Relaxed structures: In0.3125Al0.6875As/In0.75Al0.25As on In0.3125Al0.6875As(110)

Each layer is strained to the substrate's lattice, and an alloy is one quasirandom cell.

Bulk In0.75Al0.25As, strained in its (110) plane (4 Al, 16 As and 12 In atoms), relaxed in r2SCAN+rVV10:
32
Lattice="8.1982 0 0 0 11.594 0 0 0 8.6485" pbc="T T T"
As 2.054 9.964 0.977
In 4.075 0.001 1.065
As 2.061 4.295 1.082
As 6.138 4.323 1.08
In 0.016 5.863 1.057
In 4.085 5.867 1.058
As 6.147 10.056 1.084
In 0.026 11.583 1.065
As 0.008 1.419 3.247
In 2.073 2.953 3.302
In 6.121 2.951 3.305
As 4.096 7.126 3.345
In 2.065 8.709 3.296
In 6.133 8.698 3.301
As 4.085 1.326 3.356
As 0.003 7.155 3.35
In 0.027 0.009 5.422
As 2.048 4.501 5.404
As 6.148 4.526 5.419
Al 4.084 5.842 5.42
Al 0.014 5.85 5.418
As 6.054 10.212 5.406
Al 4.075 11.593 5.423
As 2.148 10.115 5.515
As 0.095 7.243 7.448
As 4.1 1.356 7.455
In 2.076 2.96 7.509
In 6.122 2.966 7.515
As 4.003 7.215 7.456
Al 2.065 8.681 7.517
In 6.134 8.696 7.513
As 8.197 1.45 7.565

A superlattice of the two layers (30 Al, 64 As and 34 In atoms), relaxed in r2SCAN:
128
Lattice="8.1982 0 0 0 11.594 0 0 0 33.6704" pbc="T T T"
As 2.051 10.032 0.857
In 0.002 0.024 0.998
In 4.095 0.034 0.991
Al 4.101 5.802 1.016
Al 8.196 5.802 1.016
As 2.061 4.44 1.108
As 6.137 4.432 1.085
As 6.146 10.047 1.126
As 0.006 1.652 3.046
As 4.094 1.56 3.144
Al 2.067 2.993 3.088
Al 6.132 2.989 3.094
As 4.203 7.164 3.052
As 8.096 7.188 3.06
In 2.064 8.65 3.063
Al 6.133 8.644 3.106
As 2.05 4.512 5.008
Al 4.132 0.021 5.095
In 8.162 0.015 5.087
As 6.147 4.398 5.13
Al 4.128 5.821 5.1
Al 8.167 5.824 5.099
As 6.046 10.056 5.117
As 2.146 10.172 5.193
As 4.212 1.493 7.052
As 8.091 1.581 7.149
In 2.072 2.995 7.134
Al 6.131 2.995 7.146
As 0 7.246 7.13
As 4.096 7.224 7.141
Al 6.132 8.638 7.143
Al 2.063 8.65 7.128
As 2.048 10.075 9.11
In 4.131 0.031 9.214
In 8.162 0.025 9.216
As 6.133 4.38 9.19
Al 4.124 5.817 9.182
Al 8.167 5.819 9.182
As 6.145 9.97 9.209
As 2.057 4.486 9.287
As 4.209 7.147 11.235
As 8.088 7.171 11.243
Al 6.133 8.635 11.249
As 4.098 1.58 11.349
As 0.002 1.668 11.252
Al 2.066 3.014 11.259
Al 6.133 3.005 11.266
In 2.063 8.635 11.282
As 2.049 4.5 13.209
As 6.046 10.085 13.231
Al 4.131 0.031 13.287
In 8.161 0.027 13.286
As 6.148 4.382 13.33
Al 4.13 5.811 13.283
Al 8.166 5.817 13.284
As 2.146 10.197 13.39
As 0 7.336 15.232
As 4.097 7.31 15.24
As 4.209 1.435 15.289
In 2.073 2.93 15.297
Al 6.129 2.933 15.328
Al 2.065 8.696 15.328
Al 6.132 8.688 15.265
As 8.095 1.527 15.393
As 6.133 4.245 17.379
In 4.119 5.86 17.434
In 8.174 5.853 17.434
As 2.053 9.99 17.412
As 6.145 9.957 17.359
As 2.059 4.329 17.475
In 4.116 11.57 17.472
In 8.181 11.556 17.466
As 0.002 1.397 19.642
In 6.134 8.679 19.645
As 4.091 1.307 19.75
In 2.071 2.936 19.672
In 6.121 2.938 19.661
As 4.103 7.101 19.732
As 8.195 7.128 19.737
In 2.065 8.681 19.692
As 2.049 4.474 21.788
As 6.149 4.502 21.785
Al 0.013 5.826 21.805
Al 4.086 5.819 21.806
As 6.056 10.183 21.767
In 0.028 11.579 21.814
Al 4.08 11.568 21.811
As 2.151 10.088 21.908
As 4.102 1.335 23.839
As 0.095 7.21 23.841
As 4.004 7.184 23.849
In 2.077 2.939 23.9
In 6.122 2.948 23.89
Al 2.066 8.649 23.902
In 6.135 8.669 23.887
As 8.196 1.432 23.95
As 2.056 9.941 26.001
As 2.065 4.27 26.127
As 6.138 4.293 26.114
In 0.016 5.836 26.108
In 4.09 5.846 26.109
As 6.147 10.027 26.115
In 0.025 11.555 26.089
In 4.078 11.569 26.091
As 0.009 1.377 28.279
In 2.074 2.917 28.345
In 6.122 2.914 28.338
In 2.066 8.695 28.317
In 6.134 8.686 28.35
As 4.086 1.282 28.388
As 0.005 7.143 28.399
As 4.097 7.115 28.395
As 2.05 4.489 30.429
As 6.148 4.521 30.425
Al 0.015 5.835 30.467
Al 4.084 5.83 30.47
As 6.055 10.156 30.498
In 0.03 11.563 30.455
Al 4.078 11.556 30.46
As 2.152 10.06 30.555
As 4.102 1.401 32.436
As 8.194 1.492 32.54
Al 2.065 8.598 32.544
In 2.074 3.01 32.579
In 6.123 3.012 32.551
As 0.094 7.124 32.578
As 4.005 7.101 32.588
In 6.136 8.614 32.605
